Relaxed crystal structures

TiSe (Pnma), relaxed in r2SCAN:
{"group": "Pnma", "cell": {"a": 6.464, "b": 3.492, "c": 6.232}, "sites": [["Ti", "4c", 0.0057, 0.25, 0.192], ["Se", "4c", 0.217, 0.25, 0.5832]]}

Ti4CoBi2 (I4/mcm), relaxed in r2SCAN:
{"group": "I4/mcm", "cell": {"a": 10.568, "c": 4.858}, "sites": [["Ti", "16k", 0.0809, 0.1926, 0], ["Co", "4a", 0, 0, 0.25], ["Bi", "8h", 0.1411, 0.6411, 0]]}

MgCrAs (Amm2), relaxed in r2SCAN:
{"group": "Amm2", "cell": {"a": 3.901, "b": 12.006, "c": 6.716}, "sites": [["Mg", "2a", 0, 0, 0], ["Mg", "4d", 0, 0.203, 0.3704], ["Cr", "2b", 0.5, 0, 0.3398], ["Cr", "4e", 0.5, 0.132, 0.6921], ["As", "2a", 0, 0, 0.5984], ["As", "4e", 0.5, 0.1619, 0.079]]}

ZrCrAs (P-62m), relaxed in r2SCAN:
{"group": "P-62m", "cell": {"a": 6.783, "c": 3.795}, "sites": [["Zr", "3f", 0.4124, 0, 0], ["Cr", "3g", 0.7536, 0, 0.5], ["As", "1a", 0, 0, 0], ["As", "2d", "1/3", "2/3", 0.5]]}

TiNiCu (I4mm), relaxed in r2SCAN:
{"group": "I4mm", "cell": {"a": 3.102, "c": 7.871}, "sites": [["Ti", "2a", 0, 0, 0], ["Ni", "2a", 0, 0, 0.3427], ["Cu", "2a", 0, 0, 0.6754]]}

KTi12Se16 (P-1), relaxed in r2SCAN:
{"group": "P-1", "cell": {"a": 7.247, "b": 9.911, "c": 10.573, "alpha": 62.05, "beta": 69.9, "gamma": 89.98}, "sites": [["K", "1a", 0, 0, 0], ["Ti", "2i", 0.118, 0.1276, 0.5098], ["Ti", "2i", 0.1897, 0.6371, 0.873], ["Ti", "2i", 0.1948, 0.5098, 0.3617], ["Ti", "2i", 0.3063, 0.4899, 0.6387], ["Ti", "2i", 0.3137, 0.3618, 0.127], ["Ti", "2i", 0.3778, 0.8724, 0.4884], ["Se", "2i", 0.0409, 0.6662, 0.6679], ["Se", "2i", 0.0494, 0.3026, 0.6482], ["Se", "2i", 0.1506, 0.3498, 0.9517], ["Se", "2i", 0.2246, 0.0487, 0.3004], ["Se", "2i", 0.2772, 0.9516, 0.6973], ["Se", "2i", 0.3494, 0.65, 0.0496], ["Se", "2i", 0.4502, 0.698, 0.3514], ["Se", "2i", 0.4583, 0.3323, 0.3336]]}

TiReSi (P-62m), relaxed in r2SCAN:
{"group": "P-62m", "cell": {"a": 6.778, "c": 3.228}, "sites": [["Ti", "3f", 0.4023, 0, 0], ["Re", "3g", 0.7379, 0, 0.5], ["Si", "1a", 0, 0, 0], ["Si", "2d", "1/3", "2/3", 0.5]]}

TiAsTe (Immm), relaxed in r2SCAN:
{"group": "Immm", "cell": {"a": 3.597, "b": 5.266, "c": 12.853}, "sites": [["Ti", "4i", 0, 0, 0.3823], ["As", "4g", 0, 0.2469, 0], ["Te", "4j", 0.5, 0, 0.2107]]}
